Relaxed structures from a DFT study of interstitial H near the interface of amorphous HfO2 on amorphous In2O3

They can include metastable forms and reference structures, such as a clean host or a free molecule. Learned potentials proposed many of the starting structures, and made any amorphous part.

A periodic cell (HHf40In52O158, net moment 1 μB), relaxed in r2SCAN:
251
Lattice="11 0 0 0 11 0 0 0 26.2338" pbc="T T T"
O 9.555 7.133 0.215
Hf 7.686 8.119 0.232
O 5.789 9.355 0.232
O 0.02 4.584 0.401
Hf 5.852 5.329 0.387
In 1.919 5.59 0.45
O 1.016 0.887 0.516
O 4.083 6.245 0.517
In 9.793 0.233 0.644
O 7.714 0.96 0.717
O 2.738 3.612 0.993
O 2.62 9.76 1.02
In 3.896 8.181 1.151
In 5.797 0.222 1.365
In 0.737 2.904 1.377
O 8.68 9.427 1.532
O 3.831 1.204 1.587
O 6.805 6.905 1.623
In 10.932 8.278 1.698
O 9.881 1.993 1.906
O 1.814 7.256 1.927
In 7.881 2.838 2.085
O 5.749 4.435 2.189
In 2.101 0.188 2.426
O 6.125 1.81 2.718
In 4.249 2.99 2.711
O 1.046 4.845 2.884
H 5.565 9.058 2.986
O 0.2 10.169 2.966
O 8.334 4.647 3.106
O 6.008 9.929 3.105
O 1.377 1.993 3.252
O 4.334 7.74 3.263
In 6.649 5.917 3.507
O 10.059 7.591 3.536
In 8.139 9.033 3.453
In 10.188 5.425 3.596
In 2.463 6.419 3.728
In 10.307 1.494 3.94
O 8.269 2.002 4.137
O 3.558 4.532 4.128
O 2.648 10.57 4.484
In 6.398 0.895 4.644
In 1.625 3.631 4.624
O 7.368 7.54 4.574
O 4.338 1.997 4.661
O 10.497 3.444 4.808
In 4.129 9.022 4.946
In 0.739 9.559 4.94
O 7.977 10.446 4.945
O 2.205 8.013 5.2
In 8.292 3.6 5.5
O 6.426 5.027 5.472
O 1.299 5.593 5.54
O 9.29 5.485 5.583
O 10.755 0.463 5.672
In 4.813 3.704 5.821
In 8.994 7.421 6.031
In 3.188 0.875 6.134
O 5.097 10.643 6.098
O 6.685 2.383 6.241
O 1.838 2.588 6.429
O 10.372 8.924 6.463
O 4.533 7.893 6.699
In 9.012 10.601 6.687
In 10.789 4.833 6.936
In 2.566 6.712 6.974
O 4.119 5.164 7.225
In 5.931 6.319 7.24
O 7.459 7.926 7.301
O 9.597 3.082 7.417
In 0.341 1.598 7.523
O 4.201 2.324 7.476
O 1.889 10.917 7.631
In 6 1.391 7.925
In 5.706 9.322 7.93
O 1.516 5.024 8.137
O 9.94 6.461 8.099
O 7.395 10.783 8.086
O 10.125 0.129 8.415
In 2.951 3.626 8.533
O 1.613 7.699 8.532
O 7.237 5.15 8.631
In 0.385 9.341 8.588
O 4.694 10.954 9.014
In 8.2 7.148 9.159
O 5.837 7.612 9.17
In 8.66 3.495 9.327
O 1.478 2.194 9.36
In 2.651 0.379 9.623
In 0.579 6.131 9.625
O 6.607 2.387 9.655
O 9.551 8.837 9.679
O 10.381 4.437 9.969
In 8.602 10.806 9.996
O 4.012 4.208 10.182
In 6.005 4.47 10.235
O 1.34 10 10.452
O 9.323 1.829 10.623
O 6.657 9.991 10.849
In 5.561 0.798 10.897
In 0.327 2.937 11.069
O 7.886 7.32 11.226
In 5.626 8 11.213
O 7.822 4.28 11.31
O 3.525 7.428 11.273
O 3.587 1.144 11.355
O 0.426 7.154 11.412
O 1.639 4.713 11.546
O 5.706 5.895 11.778
In 9.669 8.283 11.816
In 1.961 8.606 11.874
In 3.612 5.42 11.96
O 9.026 10.304 12.051
In 8.268 2.595 12.419
O 6.726 1.193 12.517
O 0.938 1.624 12.725
In 7.66 5.853 12.77
O 10.206 3.702 12.865
In 0.206 5.528 12.93
In 3.007 2.27 13.038
O 4.433 3.718 13.117
O 5.806 8.696 13.214
In 7.191 10.259 13.228
In 10.502 0.033 13.284
O 0.185 9.065 13.277
O 9.489 6.808 13.41
O 3.1 9.098 13.553
O 9.253 1.585 14.008
O 7.19 3.539 14.155
O 1.58 3.956 14.233
O 3.962 6.106 14.171
O 3.634 1.046 14.598
Hf 0.102 2.683 14.599
O 6.7 6.062 14.594
O 0.771 6.472 14.721
Hf 4.498 8.122 14.73
O 8.712 9.304 14.674
Hf 5.373 4.362 14.798
In 2.23 10.466 14.82
O 6.878 0.385 15.142
O 0.484 0.576 15.121
Hf 10.423 8.056 15.117
Hf 2.408 5.536 15.515
Hf 7.916 2.246 15.593
O 9.666 3.678 15.635
O 1.18 8.864 15.706
O 3.576 3.89 15.931
O 6.139 8.457 15.867
O 3.84 9.788 16.08
Hf 4.911 0.655 16.18
O 5.88 2.64 16.24
O 9.222 6.575 16.268
O 3.316 7.212 16.336
Hf 7.129 6.874 16.449
Hf 8.068 10.116 16.472
O 9.116 0.877 16.579
O 0.87 2.473 16.601
O 5.674 5.395 16.711
O 10.044 9.44 16.886
Hf 9.381 4.774 17.275
Hf 0.062 0.786 17.386
O 1.707 5.084 17.359
Hf 2.247 8.557 17.371
O 8.02 3.269 17.452
O 6.235 10.757 17.47
O 3.647 1.204 17.616
Hf 2.553 3.153 17.637
O 7.845 8.411 17.748
O 1.509 10.453 17.86
Hf 6.221 4.015 17.988
O 0.635 7.516 18.107
O 7.635 5.646 18.235
O 4.384 3.462 18.553
O 10.587 4.476 18.782
Hf 9.893 8.646 18.778
O 8.467 10.419 18.807
O 1.483 1.702 18.949
O 10.064 1.583 19.033
Hf 6.561 9.706 19.107
O 3.158 9.083 19.177
Hf 1.193 5.849 19.344
O 5.83 7.866 19.329
Hf 2.912 0.186 19.351
O 3.128 6.305 19.537
O 2.117 3.921 19.628
O 9.047 7.216 19.886
O 4.957 10.754 19.897
Hf 0.224 2.95 20.118
O 6.127 4.475 20.074
Hf 7.135 6.419 20.192
O 10.491 9.915 20.218
Hf 8.936 0.613 20.424
Hf 4.087 3.687 20.522
Hf 4.018 7.703 20.468
O 7.203 1.813 20.59
O 0.503 7.423 20.623
O 3.649 1.724 20.793
O 7.182 10.255 21.049
O 0.272 4.914 21.176
O 1.911 10.777 21.19
O 9.576 2.496 21.348
O 8.426 5.138 21.252
O 5.465 6.671 21.449
Hf 5.627 0.786 21.528
Hf 0.834 9.112 21.68
Hf 7.438 3.51 21.818
Hf 9.895 6.53 21.805
O 1.078 2.48 21.984
O 3.187 4.73 21.975
O 7.788 7.588 21.982
O 2.778 8.106 22.001
O 5.37 2.856 22.147
O 9.335 0.125 22.373
O 10.007 8.524 22.598
O 4.258 10.915 22.706
Hf 2.49 1.09 22.779
Hf 8.052 9.554 22.868
Hf 1.315 4.439 22.998
O 6.436 4.816 23.16
O 0.686 6.468 23.163
Hf 10.221 1.804 23.285
Hf 6.424 6.839 23.34
O 6.79 0.348 23.516
O 8.207 2.821 23.518
Hf 4.433 4.417 23.626
O 6.126 8.868 23.563
O 0.826 0.614 23.823
O 2.993 2.835 23.801
O 1.146 9.043 23.773
O 9.261 6.259 23.857
O 4.495 6.478 23.858
Hf 2.588 7.324 23.944
O 10.762 3.661 24.014
O 2.501 5.223 24.51
Hf 5.018 10.287 24.52
Hf 10.462 7.86 24.641
O 3.163 0.453 24.81
O 8.554 8.962 24.76
O 9.337 1.146 25.02
O 3.481 8.897 24.953
Hf 7.406 1.794 25.074
In 9.416 4.79 25.348
O 6.87 6.577 25.345
Hf 1.7 10.209 25.437
O 5.049 3.825 25.477
O 5.496 1.066 25.589
O 1.263 7.324 25.589
In 3.593 2.22 25.872
O 10.856 9.514 26.147
O 7.759 3.731 26.221

A periodic cell (HHf40In52O158, charge -1), relaxed in r2SCAN:
251
Lattice="11 0 0 0 11 0 0 0 26.2338" pbc="T T T"
O 6.141 9.608 0.07
Hf 5.45 5.591 0.222
Hf 7.692 8.083 0.232
O 9.576 7.131 0.262
H 7.372 10.669 0.282
O 10.87 4.548 0.424
O 3.703 6.448 0.44
O 1.037 0.855 0.516
In 9.917 0.203 0.628
O 7.753 0.531 0.593
In 1.675 5.673 0.741
O 2.607 3.695 0.939
O 2.93 9.864 1.064
In 0.652 2.865 1.338
In 5.457 0.29 1.385
O 6.21 7.285 1.499
O 3.668 1.386 1.581
In 3.888 8.139 1.604
O 8.673 9.229 1.67
O 9.727 1.967 1.858
In 10.745 8.332 1.897
O 5.553 4.653 2
In 7.82 3.131 2.056
O 1.728 7.467 2.111
O 6.106 1.987 2.445
In 2.058 0.215 2.461
In 4.182 3.15 2.651
O 0.985 4.962 2.841
O 8.184 5.065 2.755
O 0.172 10.214 2.968
O 1.22 2.018 3.221
O 5.534 10.206 3.221
In 7.458 9.367 3.319
In 6.327 6.101 3.402
O 4.289 7.403 3.543
In 10.049 5.393 3.574
O 10.235 7.506 3.796
In 10.097 1.542 3.922
In 2.275 6.488 3.904
O 8.104 2.348 4.076
O 3.444 4.533 4.136
O 7.243 7.679 4.38
In 6.306 1.097 4.527
O 2.632 10.613 4.467
O 4.356 2.06 4.583
In 1.517 3.64 4.597
O 10.387 3.532 4.687
O 7.969 10.717 4.802
In 4.2 9.101 4.896
In 0.723 9.635 4.985
O 2.207 8.125 5.324
O 6.356 5.096 5.354
O 10.658 0.547 5.641
O 1.292 5.601 5.605
In 8.959 7.594 5.62
In 8.209 3.709 5.679
O 9.199 5.564 5.652
In 4.738 3.777 5.805
In 3.175 0.909 6.118
O 5.072 10.734 6.154
O 6.622 2.461 6.264
O 1.797 2.579 6.364
O 10.329 8.977 6.468
O 4.588 7.953 6.675
In 8.945 10.62 6.651
In 10.758 5.004 6.994
In 2.625 6.794 7.045
O 7.551 7.939 7.142
In 6.002 6.374 7.15
O 4.162 5.233 7.258
O 9.621 3.181 7.418
In 0.318 1.632 7.509
O 4.158 2.368 7.452
O 1.853 10.94 7.616
In 5.957 1.405 7.905
In 5.695 9.37 7.899
O 7.374 10.798 8.082
O 1.553 5.064 8.159
O 10.062 6.505 8.284
O 10.092 0.172 8.386
In 2.961 3.658 8.562
O 7.289 5.165 8.573
O 1.675 7.758 8.612
In 0.368 9.355 8.56
O 4.682 10.981 9.042
In 8.254 7.226 9.059
O 5.963 7.667 9.117
O 1.489 2.212 9.357
In 8.709 3.529 9.359
In 2.641 0.392 9.618
O 6.612 2.4 9.636
In 0.662 6.127 9.699
O 9.562 8.899 9.685
O 10.432 4.429 10.046
In 8.609 10.841 9.992
O 4.051 4.208 10.2
In 6.043 4.507 10.166
O 1.317 10.036 10.473
O 9.341 1.836 10.65
In 5.567 0.848 10.9
O 6.661 10.024 10.883
In 0.365 2.913 11.092
O 7.932 7.333 11.177
O 3.581 7.446 11.247
In 5.681 8.025 11.171
O 7.83 4.279 11.32
O 3.584 1.153 11.376
O 0.479 7.174 11.463
O 1.687 4.725 11.576
O 5.741 5.919 11.732
In 9.704 8.291 11.796
In 2.015 8.629 11.839
In 3.666 5.43 11.961
O 9.042 10.302 12.064
In 8.291 2.602 12.442
O 6.737 1.209 12.534
O 0.963 1.606 12.746
In 7.68 5.895 12.724
O 10.242 3.688 12.905
In 0.225 5.522 12.933
In 3.042 2.267 13.071
O 4.486 3.707 13.125
O 5.847 8.663 13.217
In 7.203 10.259 13.209
In 10.539 0.026 13.267
O 0.216 9.064 13.309
O 9.518 6.809 13.402
O 3.131 9.063 13.558
O 9.286 1.562 14.024
O 7.23 3.494 14.197
O 1.641 3.899 14.248
O 3.991 6.086 14.166
O 3.661 1.011 14.619
Hf 0.138 2.654 14.612
O 6.734 6.03 14.572
O 0.795 6.419 14.745
Hf 4.539 8.087 14.719
O 8.726 9.249 14.696
Hf 5.426 4.323 14.799
In 2.255 10.418 14.828
O 0.515 0.536 15.137
Hf 10.461 8.033 15.11
O 6.912 0.346 15.154
Hf 2.449 5.498 15.52
Hf 7.959 2.2 15.617
O 9.71 3.638 15.667
O 1.227 8.808 15.736
O 3.625 3.854 15.939
O 6.169 8.411 15.88
O 3.874 9.745 16.092
Hf 4.947 0.611 16.191
O 5.923 2.593 16.268
O 9.265 6.536 16.273
O 3.367 7.164 16.349
Hf 7.177 6.831 16.432
Hf 8.101 10.064 16.475
O 9.156 0.823 16.595
O 0.914 2.431 16.617
O 5.729 5.357 16.705
O 10.082 9.39 16.898
Hf 9.424 4.743 17.293
Hf 0.111 0.731 17.382
O 1.764 5.048 17.373
Hf 2.308 8.505 17.395
O 8.068 3.228 17.479
O 6.272 10.702 17.48
O 3.688 1.155 17.633
Hf 2.599 3.106 17.634
O 7.866 8.358 17.765
O 1.556 10.395 17.879
Hf 6.267 3.978 17.988
O 7.672 5.612 18.242
O 0.692 7.477 18.155
O 4.432 3.422 18.548
O 10.639 4.431 18.79
Hf 9.941 8.604 18.79
O 8.51 10.359 18.82
O 10.112 1.522 19.032
O 1.526 1.641 18.96
Hf 6.6 9.65 19.114
O 3.195 9.003 19.239
Hf 2.949 0.122 19.367
Hf 1.25 5.803 19.367
O 5.866 7.815 19.408
O 2.161 3.863 19.624
O 3.193 6.238 19.589
O 9.126 7.14 19.878
O 4.996 10.708 19.89
Hf 0.271 2.896 20.113
O 6.176 4.438 20.078
Hf 7.187 6.378 20.204
O 10.535 9.845 20.253
Hf 8.983 0.558 20.421
Hf 4.126 3.63 20.51
O 7.245 1.753 20.561
Hf 4.066 7.624 20.559
O 0.587 7.37 20.688
O 3.678 1.668 20.793
O 7.217 10.205 21.053
O 0.328 4.878 21.175
O 1.967 10.696 21.216
O 9.615 2.454 21.328
O 8.472 5.099 21.272
Hf 5.664 0.733 21.517
O 5.535 6.602 21.557
Hf 0.901 9.042 21.749
Hf 7.49 3.447 21.779
Hf 9.943 6.497 21.825
O 3.244 4.697 21.944
O 1.108 2.418 21.985
O 7.863 7.571 21.951
O 5.418 2.805 22.121
O 2.845 7.977 22.122
O 9.365 0.086 22.375
O 10.062 8.493 22.646
O 4.305 10.878 22.704
Hf 2.536 1.034 22.785
Hf 8.089 9.511 22.874
Hf 1.349 4.415 23.002
O 6.522 4.722 23.176
Hf 10.281 1.747 23.27
O 0.612 6.393 23.255
Hf 6.641 6.731 23.397
O 6.822 0.274 23.502
O 8.24 2.708 23.463
Hf 4.489 4.383 23.579
O 6.197 8.763 23.594
O 0.875 0.531 23.815
O 3.024 2.805 23.765
O 9.135 6.245 23.846
O 1.213 8.958 23.854
O 10.777 3.622 23.996
O 4.713 6.38 24.131
Hf 2.688 7.256 24.11
O 2.578 5.196 24.411
Hf 5.098 10.255 24.529
Hf 10.496 7.814 24.7
O 3.203 0.446 24.826
O 8.593 8.931 24.789
O 9.412 1.11 25.016
Hf 7.464 1.731 25.04
O 3.569 8.906 24.957
In 9.35 4.716 25.28
O 7.021 6.417 25.445
O 4.979 3.876 25.484
Hf 1.815 10.142 25.482
O 5.513 1.133 25.592
O 1.269 7.25 25.638
In 3.536 2.293 25.836
O 7.866 3.448 26.139
O 10.944 9.467 26.212

A periodic cell (HHf40In52O158, charge -1), relaxed in r2SCAN:
251
Lattice="11 0 0 0 11 0 0 0 26.2338" pbc="T T T"
H 5.327 8.786 0.054
O 6.004 9.481 0.054
O 9.629 7.109 0.249
Hf 7.849 8.039 0.236
Hf 5.571 5.58 0.343
O 10.944 4.552 0.389
O 3.853 6.518 0.439
O 1.027 0.869 0.515
In 1.772 5.626 0.517
In 9.793 0.205 0.627
O 7.689 0.799 0.686
O 2.667 3.688 0.963
O 2.755 9.812 1.038
In 5.679 0.359 1.382
In 0.705 2.896 1.403
O 3.745 1.314 1.559
O 6.579 7.138 1.577
O 8.7 9.33 1.649
In 3.569 8.106 1.708
O 9.841 1.957 1.876
In 10.76 8.349 1.91
In 7.901 2.918 2.04
O 5.488 4.671 2.096
O 1.638 7.282 2.108
In 2.098 0.207 2.464
O 6.075 2.06 2.567
In 4.169 3.089 2.705
O 0.988 4.802 2.89
O 8.216 4.812 2.901
O 0.212 10.178 3.034
O 5.615 10.199 3.171
O 1.3 1.968 3.264
In 7.468 9.225 3.31
In 6.452 5.967 3.456
O 4.267 7.373 3.512
In 10.089 5.314 3.605
O 10.116 7.441 3.725
In 10.188 1.41 3.918
In 2.282 6.345 3.926
O 8.175 2.08 4.077
O 3.443 4.457 4.209
O 7.186 7.603 4.464
O 2.678 10.531 4.468
In 6.32 0.966 4.554
O 4.349 1.971 4.632
O 10.375 3.407 4.715
In 1.507 3.563 4.679
In 4.225 9.012 4.913
O 7.933 10.501 4.881
In 0.781 9.59 5.047
O 2.219 8.024 5.316
O 6.399 4.994 5.399
In 8.273 3.579 5.59
O 1.244 5.537 5.63
In 8.96 7.526 5.637
O 10.695 0.465 5.679
O 9.221 5.491 5.671
In 4.779 3.687 5.832
In 3.198 0.835 6.138
O 6.663 2.371 6.247
O 5.09 10.643 6.161
O 1.824 2.515 6.434
O 10.356 8.888 6.48
O 4.6 7.871 6.69
In 8.967 10.534 6.667
In 10.734 4.956 7.071
In 2.634 6.721 7.064
In 6.026 6.301 7.156
O 7.568 7.876 7.177
O 4.181 5.158 7.27
O 9.623 3.105 7.421
In 0.32 1.571 7.537
O 4.192 2.295 7.48
O 1.866 10.861 7.61
In 5.995 1.342 7.905
In 5.719 9.298 7.904
O 7.394 10.736 8.102
O 1.573 5.02 8.175
O 10.091 6.499 8.327
O 10.108 0.099 8.4
In 2.972 3.594 8.56
O 7.297 5.126 8.595
O 1.71 7.705 8.639
In 0.366 9.269 8.581
O 4.7 10.916 9.039
In 8.26 7.173 9.094
O 5.966 7.612 9.144
In 8.689 3.469 9.343
O 1.503 2.151 9.371
In 2.654 0.325 9.603
O 6.624 2.365 9.632
In 0.703 6.076 9.741
O 9.559 8.857 9.713
O 10.441 4.367 9.966
In 8.621 10.8 9.999
O 4.047 4.159 10.215
In 6.037 4.479 10.177
O 1.313 10 10.476
O 9.344 1.798 10.653
In 5.578 0.8 10.881
O 6.678 9.989 10.898
In 0.357 2.895 11.076
O 7.928 7.3 11.209
In 5.691 7.992 11.192
O 7.838 4.26 11.304
O 3.583 7.431 11.275
O 3.596 1.092 11.359
O 1.668 4.734 11.543
O 0.472 7.161 11.483
O 5.74 5.881 11.756
In 9.694 8.275 11.819
In 2.009 8.614 11.856
In 3.657 5.415 11.956
O 9.041 10.295 12.077
In 8.279 2.582 12.423
O 6.718 1.201 12.529
O 0.977 1.623 12.747
In 7.692 5.848 12.746
O 10.234 3.693 12.874
In 3.063 2.235 13.017
In 0.233 5.52 12.962
O 4.449 3.713 13.138
O 5.835 8.669 13.225
In 7.197 10.257 13.213
In 10.535 0.042 13.266
O 0.203 9.076 13.315
O 9.515 6.801 13.426
O 3.12 9.087 13.562
O 9.28 1.583 14.015
O 7.215 3.531 14.165
O 1.592 3.98 14.246
O 3.995 6.104 14.178
O 3.66 1.035 14.605
Hf 0.132 2.684 14.599
O 6.738 6.055 14.584
O 0.799 6.479 14.748
Hf 4.527 8.112 14.723
O 8.709 9.267 14.702
Hf 5.405 4.36 14.799
In 2.248 10.456 14.821
O 6.905 0.385 15.146
O 0.508 0.573 15.132
Hf 10.455 8.063 15.114
Hf 2.437 5.54 15.522
Hf 7.946 2.244 15.597
O 9.696 3.678 15.641
O 1.214 8.861 15.733
O 3.601 3.889 15.937
O 6.147 8.443 15.89
O 3.86 9.789 16.095
Hf 4.939 0.653 16.181
O 5.91 2.639 16.25
O 9.263 6.575 16.28
Hf 7.167 6.872 16.431
O 3.352 7.206 16.35
Hf 8.098 10.115 16.47
O 9.145 0.877 16.584
O 0.899 2.477 16.605
O 5.711 5.397 16.706
O 10.08 9.454 16.894
Hf 9.417 4.777 17.276
Hf 0.096 0.78 17.377
O 1.741 5.091 17.371
Hf 2.299 8.563 17.381
O 8.053 3.271 17.458
O 6.264 10.75 17.466
O 3.677 1.213 17.617
Hf 2.583 3.155 17.635
O 7.874 8.407 17.755
O 1.547 10.455 17.874
Hf 6.256 4.02 17.986
O 0.679 7.529 18.136
O 7.667 5.651 18.233
O 4.413 3.484 18.546
O 10.62 4.486 18.79
Hf 9.93 8.651 18.776
O 8.499 10.419 18.804
O 1.512 1.706 18.95
O 10.098 1.584 19.026
Hf 6.593 9.702 19.1
O 3.191 9.074 19.214
Hf 2.941 0.192 19.349
Hf 1.229 5.858 19.355
O 5.86 7.867 19.364
O 2.143 3.926 19.631
O 3.176 6.289 19.571
O 9.107 7.198 19.88
O 4.992 10.776 19.865
Hf 0.254 2.956 20.111
O 6.161 4.494 20.068
Hf 7.178 6.423 20.186
O 10.521 9.908 20.229
Hf 8.968 0.614 20.411
Hf 4.111 3.721 20.509
Hf 4.053 7.692 20.509
O 7.239 1.835 20.561
O 0.565 7.428 20.66
O 3.682 1.752 20.761
O 7.21 10.27 21.033
O 0.308 4.935 21.183
O 1.939 10.783 21.19
O 9.606 2.502 21.336
O 8.458 5.151 21.269
Hf 5.66 0.823 21.476
O 5.516 6.663 21.488
Hf 0.881 9.113 21.709
Hf 7.48 3.513 21.821
Hf 9.936 6.546 21.815
O 1.109 2.494 21.972
O 3.224 4.769 21.973
O 7.843 7.616 21.963
O 5.401 2.88 22.127
O 2.829 8.09 22.057
O 9.351 0.13 22.359
O 10.054 8.538 22.617
O 4.262 10.96 22.635
Hf 2.493 1.116 22.765
Hf 8.074 9.563 22.861
Hf 1.357 4.47 23.005
O 6.493 4.811 23.174
O 0.684 6.48 23.219
Hf 10.244 1.797 23.274
Hf 6.525 6.839 23.352
O 6.789 0.365 23.463
O 8.245 2.797 23.508
O 6.154 8.874 23.528
Hf 4.48 4.435 23.608
O 0.842 0.603 23.798
O 3.017 2.869 23.778
O 1.189 9.044 23.813
O 9.245 6.269 23.862
O 10.799 3.655 23.989
O 4.6 6.474 23.954
Hf 2.678 7.346 24.031
Hf 5.03 10.389 24.403
O 2.534 5.251 24.499
Hf 10.528 7.857 24.655
O 3.163 0.501 24.783
O 8.594 8.939 24.757
O 3.569 8.984 24.9
O 9.371 1.103 24.998
Hf 7.447 1.762 25.098
In 9.388 4.71 25.268
O 6.926 6.553 25.369
O 4.997 3.941 25.507
Hf 1.748 10.214 25.472
O 5.481 1.129 25.559
O 1.32 7.359 25.625
In 3.561 2.297 25.853
O 7.85 3.56 26.155
O 10.892 9.492 26.202

A periodic cell (HHf40In52O158, charge +1), relaxed in r2SCAN:
251
Lattice="11 0 0 0 11 0 0 0 26.2338" pbc="T T T"
Hf 7.551 8.207 0.023
O 10.968 9.545 0.045
O 9.49 7.225 0.103
Hf 5.452 5.56 0.241
O 5.836 9.595 0.279
O 10.982 4.673 0.39
O 3.8 6.586 0.512
O 1.107 0.936 0.562
In 1.778 5.78 0.656
In 9.93 0.284 0.792
O 7.784 0.901 0.835
O 2.709 3.763 0.998
O 2.819 9.756 1.111
In 5.733 0.444 1.41
In 0.758 3.012 1.425
O 6.401 7.345 1.53
In 4.327 8.379 1.471
O 8.616 9.298 1.54
O 3.792 1.354 1.585
O 9.919 2.096 1.924
In 10.642 8.353 1.856
O 5.527 4.716 2.038
In 7.935 2.95 2.066
O 1.463 7.35 2.106
In 2.116 0.228 2.441
O 6.096 2.123 2.647
In 4.18 3.156 2.691
O 0.994 4.835 2.886
O 8.249 4.87 2.888
O 0.11 10.298 2.987
In 7.468 9.246 3.242
O 5.595 10.223 3.197
O 1.368 2.029 3.291
In 6.463 6.002 3.395
O 4.239 7.536 3.421
In 10.12 5.395 3.62
O 10.032 7.532 3.742
In 2.328 6.513 3.803
In 10.278 1.526 3.949
O 8.235 2.109 4.114
O 3.488 4.571 4.171
O 7.141 7.638 4.414
O 2.621 10.599 4.47
In 6.319 0.998 4.569
O 4.323 2.035 4.634
In 1.575 3.668 4.666
O 10.428 3.508 4.785
In 4.192 9.089 4.868
O 7.891 10.491 4.868
In 0.72 9.616 4.968
O 2.198 8.11 5.283
O 6.398 5.039 5.375
In 8.26 3.631 5.59
O 1.261 5.645 5.559
In 8.898 7.577 5.614
O 10.689 0.504 5.683
O 9.188 5.547 5.652
In 4.781 3.74 5.812
In 3.163 0.899 6.12
O 5.055 10.703 6.142
O 6.656 2.406 6.24
O 1.8 2.583 6.429
O 10.319 8.931 6.437
O 4.578 7.929 6.645
In 8.953 10.59 6.637
In 10.737 4.98 6.984
In 2.603 6.768 6.995
In 5.987 6.347 7.149
O 4.153 5.213 7.226
O 7.536 7.903 7.158
O 9.605 3.144 7.422
In 0.308 1.61 7.537
O 4.179 2.351 7.458
O 1.857 10.922 7.609
In 5.965 1.382 7.899
In 5.691 9.342 7.881
O 1.542 5.039 8.118
O 7.37 10.774 8.053
O 10.053 6.469 8.294
O 10.085 0.129 8.378
In 2.941 3.629 8.539
O 7.262 5.143 8.579
O 1.661 7.721 8.568
In 0.355 9.309 8.558
O 4.683 10.956 9.016
In 8.245 7.184 9.065
O 5.931 7.645 9.103
O 1.484 2.178 9.36
In 8.692 3.508 9.353
In 2.64 0.357 9.608
O 6.608 2.374 9.625
In 0.673 6.082 9.694
O 9.546 8.871 9.67
O 10.437 4.378 10.009
In 8.601 10.81 9.988
O 4.028 4.196 10.173
In 6.021 4.474 10.173
O 1.326 9.988 10.44
O 9.318 1.807 10.628
O 6.662 10 10.837
In 5.561 0.809 10.89
In 0.349 2.881 11.095
O 7.916 7.306 11.168
O 3.562 7.423 11.239
In 5.665 7.998 11.161
O 7.82 4.254 11.304
O 3.581 1.128 11.352
O 0.458 7.151 11.439
O 1.667 4.718 11.544
O 5.726 5.893 11.724
In 9.688 8.267 11.791
In 1.995 8.601 11.85
In 3.648 5.41 11.959
O 9.034 10.279 12.051
In 8.278 2.578 12.436
O 6.732 1.176 12.516
O 0.951 1.579 12.739
In 7.663 5.868 12.723
O 10.229 3.668 12.886
In 0.216 5.501 12.93
In 3.03 2.237 13.059
O 4.463 3.687 13.112
O 5.834 8.653 13.194
In 7.198 10.237 13.215
O 0.212 9.038 13.291
In 10.502 10.988 13.308
O 9.501 6.786 13.392
O 3.122 9.048 13.553
O 9.273 1.55 14.02
O 7.21 3.468 14.183
O 1.622 3.895 14.23
O 3.976 6.07 14.163
O 3.65 0.994 14.609
Hf 0.128 2.641 14.607
O 6.717 6.006 14.567
O 0.782 6.406 14.737
Hf 4.529 8.075 14.717
O 8.736 9.265 14.67
Hf 5.407 4.302 14.797
In 2.246 10.403 14.829
O 6.901 0.335 15.149
O 0.508 0.527 15.141
Hf 10.447 8.009 15.107
Hf 2.436 5.488 15.522
Hf 7.948 2.188 15.618
O 9.697 3.624 15.662
O 1.206 8.796 15.73
O 3.605 3.839 15.938
O 6.183 8.401 15.854
O 3.867 9.731 16.088
Hf 4.93 0.605 16.188
O 5.91 2.582 16.268
O 9.247 6.516 16.274
O 3.353 7.158 16.345
Hf 7.162 6.807 16.429
Hf 8.084 10.048 16.467
O 9.146 0.802 16.594
O 0.901 2.429 16.616
O 5.718 5.337 16.704
O 10.05 9.343 16.885
Hf 9.417 4.721 17.299
Hf 0.104 0.737 17.388
O 1.751 5.038 17.382
Hf 2.285 8.499 17.391
O 8.057 3.213 17.481
O 6.253 10.686 17.471
O 3.674 1.147 17.634
Hf 2.587 3.098 17.644
O 7.838 8.337 17.778
O 1.547 10.393 17.868
Hf 6.251 3.96 17.996
O 7.662 5.593 18.247
O 0.677 7.465 18.165
O 4.412 3.418 18.564
O 10.622 4.427 18.818
Hf 9.907 8.578 18.775
O 8.487 10.35 18.817
O 10.099 1.528 19.041
O 1.509 1.636 18.964
Hf 6.577 9.636 19.101
O 3.155 8.978 19.254
Hf 2.931 0.117 19.369
Hf 1.239 5.79 19.377
O 5.846 7.794 19.421
O 2.136 3.85 19.649
O 3.201 6.175 19.61
O 9.124 7.103 19.898
O 4.97 10.69 19.893
Hf 0.261 2.893 20.139
O 6.164 4.43 20.09
Hf 7.171 6.359 20.196
O 10.528 9.823 20.221
Hf 8.961 0.571 20.408
Hf 4.101 3.647 20.528
Hf 4.057 7.592 20.542
O 7.219 1.74 20.587
O 0.602 7.34 20.708
O 3.67 1.668 20.805
O 7.192 10.196 21.039
O 0.308 4.87 21.223
O 1.944 10.723 21.224
O 9.588 2.465 21.342
O 8.403 5.126 21.372
Hf 5.617 0.732 21.519
O 5.524 6.574 21.599
Hf 0.888 9.055 21.708
Hf 7.478 3.412 21.833
Hf 9.941 6.484 21.822
O 7.763 7.642 21.917
O 1.077 2.419 22.03
O 3.21 4.678 22.002
O 5.39 2.807 22.142
O 2.856 7.974 22.109
O 9.374 0.071 22.351
O 10.053 8.483 22.613
O 4.281 10.836 22.729
Hf 2.505 1.025 22.827
Hf 8.066 9.508 22.787
Hf 1.315 4.411 23.07
Hf 10.255 1.754 23.29
O 6.533 4.636 23.288
O 0.551 6.386 23.321
Hf 6.698 6.632 23.396
O 6.768 0.15 23.458
O 8.223 2.584 23.482
Hf 4.472 4.356 23.617
O 2.98 2.807 23.831
O 9.038 6.365 23.825
O 1.228 9.025 23.801
O 0.866 0.575 23.873
O 10.7 3.641 24.026
O 4.745 6.36 24.142
Hf 2.753 7.3 24.073
O 6.571 8.623 24.139
O 2.561 5.238 24.477
Hf 5.118 10.33 24.565
Hf 10.576 7.868 24.654
O 8.871 9.38 24.791
O 3.233 0.43 24.877
O 3.624 8.916 24.913
H 9.205 10.319 24.905
O 9.389 0.927 25.039
Hf 7.51 1.772 25.184
In 9.356 4.908 25.372
O 4.954 3.86 25.534
O 7.048 6.356 25.505
Hf 1.834 10.106 25.544
O 5.567 1.151 25.551
O 1.343 7.409 25.602
In 3.497 2.269 25.891
O 7.956 3.526 26.157
